Relaxed surfaces of Cs2MnTe2 (Ibam)

Miller indices refer to the conventional cell with roughly a = 7.9 Å, b = 15.1 Å, c = 7.0 Å. A slab's termination, or an adsorbate's site, needn't be the most stable one. Unless it was free, the lattice is the bulk crystal's, which may come from another functional.

A (010) slab (8 Cs, 4 Mn and 8 Te atoms), relaxed in r2SCAN+rVV10:
20
Lattice="7.0895 0 0 0 7.9184 0 0 0 28.4458" pbc="T T F"
Cs 3.545 1.428 8.2
Cs 0 6.49 8.2
Te 0 2.49 8.889
Te 3.545 5.429 8.889
Mn 1.772 3.959 10.406
Mn 5.317 3.959 10.406
Te 3.545 2.505 11.928
Te 0 5.413 11.928
Cs 0 1.344 12.642
Cs 3.545 6.575 12.642
Cs 3.545 2.616 15.804
Cs 0 5.303 15.804
Te 0 1.454 16.518
Te 3.545 6.464 16.518
Mn 1.772 0 18.04
Mn 5.317 0 18.04
Te 3.545 1.47 19.557
Te 0 6.449 19.557
Cs 0 2.531 20.246
Cs 3.545 5.387 20.246

A (110) slab (8 Cs, 4 Mn and 8 Te atoms), relaxed in r2SCAN+rVV10:
20
Lattice="7.0895 0 0 3.5447 8.5859 0 0 0 30.1167" pbc="T T F"
Cs 7.09 0.82 8.368
Te 3.545 0.695 9.553
Cs 7.09 5.433 10.298
Te 3.545 6.615 10.932
Mn 1.8 0.014 11.562
Mn 5.29 0.014 11.562
Te 7.089 2.036 12.123
Cs 3.545 3.225 12.765
Te 7.089 7.902 13.561
Cs 3.545 7.834 14.891
Cs 7.089 4.403 15.226
Te 3.545 4.335 16.555
Cs 3.545 0.426 17.352
Te 7.089 1.615 17.993
Mn 1.8 3.637 18.555
Mn 5.29 3.637 18.555
Te 7.089 5.623 19.185
Cs 3.545 6.804 19.819
Te 3.545 2.957 20.564
Cs 7.09 2.832 21.749
